Relaxed structures: Cmcm ZrGe2(010) on I41/a CaWO4(001)

2 cells of ZrGe2(010) on 1 of CaWO4(001), with [10-1] along [100]; the film is strained by −1.9% and −3.1% in the plane and +2.2% along its normal. The learned potential PET-MAD placed the film on the substrate, for up to three pairs of terminations. DFT then relaxed up to 6 Å on each side of the interface, with the rest of the substrate held and the rest of the film rigid, and the same atoms of each slab alone.

The interface (7 Ca, 16 Ge, 28 O, 7 W and 8 Zr atoms), relaxed in r2SCAN+rVV10:
66
Lattice="5.2217 0 0 0 5.2217 0 0 0 48" pbc="T T F"
O 4.329 1.166 7.004
O 0.888 4.069 7.004
W 5.217 0.004 7.989
Ca 2.607 2.612 8.013
O 1.287 0.911 8.891
O 3.929 4.314 8.888
O 3.968 1.751 9.802
O 1.252 3.473 9.805
Ca 2.609 0.001 10.743
W 5.221 2.611 10.751
O 0.816 1.363 11.73
O 4.404 3.86 11.731
O 3.429 1.351 12.616
O 1.793 3.87 12.616
Ca 0 0 13.594
W 2.611 2.611 13.594
O 1.351 1.793 14.571
O 3.87 3.429 14.571
O 3.87 0.818 15.43
O 1.351 4.404 15.43
W 2.611 0 16.408
Ca 0 2.611 16.408
O 1.793 1.26 17.386
O 3.429 3.962 17.386
O 4.404 1.26 18.245
O 0.818 3.962 18.245
W 0 0 19.223
Ca 2.611 2.611 19.223
O 1.26 0.818 20.201
O 3.962 4.404 20.201
O 3.924 1.769 21.058
O 1.297 3.453 21.055
W 0 2.612 21.963
Ca 2.611 0.001 22.114
O 0.806 1.363 22.94
O 4.419 3.863 22.94
O 3.43 1.322 24.183
O 1.796 3.907 24.181
Ca 0.002 0.004 24.696
W 2.613 2.615 25.13
O 1.162 1.599 25.761
O 4.063 3.632 25.761
Zr 1.391 1.443 27.812
Zr 3.834 3.792 27.812
Ge 3.989 1.197 28.364
Ge 1.236 4.038 28.364
Ge 2.613 0.007 30.219
Ge 0.002 2.618 30.208
Zr 0.002 0.007 30.998
Zr 2.613 2.618 31.025
Ge 1.308 1.314 33.222
Ge 3.919 1.312 33.219
Ge 1.308 3.923 33.219
Ge 3.918 3.924 33.222
Zr 2.61 0.009 35.426
Zr 5.221 2.62 35.426
Ge -0.001 0.009 36.212
Ge 2.61 2.62 36.212
Ge 1.308 1.309 38.026
Ge 3.919 3.92 38.026
Zr 3.919 1.309 38.636
Zr 1.308 3.92 38.636
Ge 0.003 0.009 40.945
Ge 2.614 2.62 40.945
Ge 2.616 0.006 40.955
Ge 0.005 2.617 40.955

The strained slab of Cmcm ZrGe2(010) alone (16 Ge and 8 Zr atoms), relaxed in r2SCAN+rVV10:
24
Lattice="5.2217 0 0 0 5.2217 0 0 0 25.92" pbc="T T F"
Ge 1.313 3.929 5.598
Zr 1.316 1.318 6.374
Zr 3.925 3.93 6.374
Ge 3.926 1.319 6.981
Ge 0.123 2.739 8.501
Ge 2.51 5.125 8.505
Zr 5.165 0.082 9.452
Zr 2.688 2.559 9.452
Ge 1.315 1.321 11.654
Ge 3.927 1.32 11.652
Ge 1.316 3.931 11.652
Ge 3.926 3.932 11.654
Zr 2.618 0.017 13.858
Zr 0.007 2.628 13.858
Ge 0.007 0.017 14.644
Ge 2.618 2.628 14.644
Ge 1.316 1.317 16.458
Ge 3.927 3.927 16.458
Zr 3.927 1.317 17.068
Zr 1.316 3.927 17.068
Ge 0.011 0.017 19.377
Ge 2.624 0.014 19.387
Ge 0.013 2.625 19.387
Ge 2.622 2.627 19.377

The interface (7 Ca, 16 Ge, 28 O, 7 W and 8 Zr atoms), relaxed in r2SCAN+rVV10:
66
Lattice="5.2217 0 0 0 5.2217 0 0 0 48" pbc="T T F"
O 4.329 1.166 6.966
O 0.888 4.069 6.966
W 5.217 0.004 7.951
Ca 2.607 2.612 7.975
O 1.287 0.911 8.853
O 3.929 4.314 8.85
O 3.968 1.751 9.764
O 1.252 3.473 9.767
Ca 2.609 0.001 10.705
W 5.221 2.611 10.713
O 0.816 1.363 11.692
O 4.404 3.86 11.693
O 3.429 1.351 12.578
O 1.793 3.87 12.578
Ca 0 0 13.556
W 2.611 2.611 13.556
O 1.351 1.793 14.534
O 3.87 3.429 14.534
O 3.87 0.818 15.392
O 1.351 4.404 15.392
W 2.611 0 16.37
Ca 0 2.611 16.37
O 1.793 1.26 17.348
O 3.429 3.962 17.348
O 4.404 1.26 18.207
O 0.818 3.962 18.207
W 0 0 19.185
Ca 2.611 2.611 19.185
O 1.26 0.818 20.163
O 3.962 4.404 20.163
O 3.939 1.787 21.026
O 1.287 3.433 21.03
W 0.002 2.608 21.965
Ca 2.614 5.22 22.047
O 0.804 1.332 22.92
O 4.429 3.887 22.921
O 3.446 1.419 24.005
O 1.786 3.806 24.033
Ca 0.003 0.002 24.693
W 2.625 2.603 25.075
O 1.302 1.538 25.778
O 3.926 3.694 25.781
Ge 3.927 1.259 27.457
Ge 1.284 3.972 27.507
Zr 1.309 1.349 28.035
Zr 3.902 3.882 28.036
Ge 2.608 0.002 30.311
Ge 5.217 0.002 30.302
Ge 2.607 2.611 30.301
Ge 5.217 2.611 30.314
Zr 3.911 1.308 32.522
Zr 1.301 3.918 32.522
Ge 1.301 1.308 33.307
Ge 3.912 3.918 33.307
Ge 5.22 0 35.055
Ge 2.609 2.611 35.055
Zr 2.61 0.001 35.844
Zr 5.221 2.611 35.844
Ge 1.31 1.311 38.051
Ge 3.918 1.312 38.054
Ge 1.308 3.923 38.054
Ge 3.921 3.922 38.051
Zr 0.001 0.009 40.237
Zr 2.612 2.62 40.237
Ge 2.614 0.009 41.008
Ge 0.003 2.62 41.008

The strained slab of Cmcm ZrGe2(010) alone (16 Ge and 8 Zr atoms), relaxed in r2SCAN+rVV10:
24
Lattice="5.2217 0 0 0 5.2217 0 0 0 26.88" pbc="T T F"
Ge 3.927 1.307 6.604
Ge 1.316 3.918 6.604
Zr 1.316 1.307 7.364
Zr 3.927 3.917 7.364
Ge 0.011 0.001 9.57
Ge 2.622 0.001 9.572
Ge 0.011 2.612 9.572
Ge 2.622 2.612 9.57
Zr 3.928 1.307 11.78
Zr 1.317 3.917 11.78
Ge 1.317 1.307 12.566
Ge 3.928 3.918 12.566
Ge 2.625 2.61 14.313
Ge 0.015 5.221 14.313
Zr 2.626 0 15.102
Zr 0.015 2.61 15.102
Ge 1.326 1.31 17.309
Ge 3.935 1.311 17.312
Ge 1.324 3.922 17.312
Ge 3.937 3.921 17.309
Zr 0.018 0.008 19.495
Zr 2.628 2.619 19.495
Ge 2.63 0.008 20.266
Ge 0.019 2.619 20.266

The interface (7 Ca, 16 Ge, 28 O, 7 W and 8 Zr atoms), relaxed in r2SCAN+rVV10:
66
Lattice="5.2217 0 0 0 5.2217 0 0 0 48" pbc="T T F"
O 4.329 1.166 6.903
O 0.888 4.069 6.903
W 5.217 0.004 7.888
Ca 2.607 2.612 7.912
O 1.287 0.911 8.79
O 3.929 4.314 8.787
O 3.968 1.751 9.701
O 1.252 3.473 9.704
Ca 2.609 0.001 10.642
W 5.221 2.611 10.65
O 0.816 1.363 11.63
O 4.404 3.86 11.63
O 3.429 1.351 12.515
O 1.793 3.87 12.515
Ca 0 0 13.493
W 2.611 2.611 13.493
O 1.351 1.793 14.471
O 3.87 3.429 14.471
O 3.87 0.818 15.329
O 1.351 4.404 15.329
W 2.611 0 16.307
Ca 0 2.611 16.307
O 1.793 1.26 17.285
O 3.429 3.962 17.285
O 4.404 1.26 18.144
O 0.818 3.962 18.144
W 0 0 19.122
Ca 2.611 2.611 19.122
O 1.26 0.818 20.1
O 3.962 4.404 20.1
O 3.995 1.785 20.961
O 1.226 3.436 20.962
Ca 2.61 5.22 21.931
W 0 2.61 21.963
O 0.897 1.375 22.913
O 4.323 3.844 22.913
O 3.551 1.313 23.735
O 1.669 3.904 23.735
W 2.609 2.608 24.599
Ca 5.22 5.22 24.729
O 1.476 1.731 25.626
O 3.743 3.484 25.626
Ge 3.978 1.189 28.213
Ge 1.224 3.96 28.218
Ge 1.233 1.213 28.442
Ge 3.971 3.935 28.442
Zr 2.601 2.575 30.477
Zr 5.212 5.187 30.709
Ge 5.212 2.576 31.257
Ge 2.601 5.186 31.261
Ge 3.906 1.27 33.066
Ge 1.295 3.881 33.066
Zr 1.296 1.271 33.854
Zr 3.907 3.882 33.854
Ge 2.601 2.577 36.059
Ge 5.212 2.575 36.057
Ge 2.602 5.186 36.057
Ge 5.212 5.188 36.059
Zr 3.904 1.27 38.247
Zr 1.293 3.881 38.247
Ge 1.292 1.272 39.082
Ge 3.902 3.883 39.082
Zr 5.209 2.575 41.126
Zr 2.598 5.186 41.126
Ge 2.599 2.575 41.176
Ge 5.21 5.186 41.176

The strained slab of Cmcm ZrGe2(010) alone (16 Ge and 8 Zr atoms), relaxed in r2SCAN+rVV10:
24
Lattice="5.2217 0 0 0 5.2217 0 0 0 25.92" pbc="T T F"
Ge 1.292 1.268 6.517
Ge 3.903 1.267 6.506
Ge 1.292 3.879 6.5
Ge 3.903 3.879 6.513
Zr 2.597 2.573 8.885
Zr 5.208 5.183 8.886
Ge 5.208 2.573 9.444
Ge 2.597 5.184 9.444
Ge 3.902 1.267 11.277
Ge 1.292 3.878 11.277
Zr 1.292 1.268 12.065
Zr 3.903 3.879 12.065
Ge 2.597 2.574 14.27
Ge 5.209 2.573 14.268
Ge 2.598 5.184 14.268
Ge 5.208 5.185 14.27
Zr 3.9 1.267 16.459
Zr 1.289 3.878 16.459
Ge 1.288 1.27 17.293
Ge 3.899 3.881 17.293
Zr 5.205 2.573 19.337
Zr 2.594 5.184 19.337
Ge 2.595 2.573 19.387
Ge 5.206 5.184 19.387
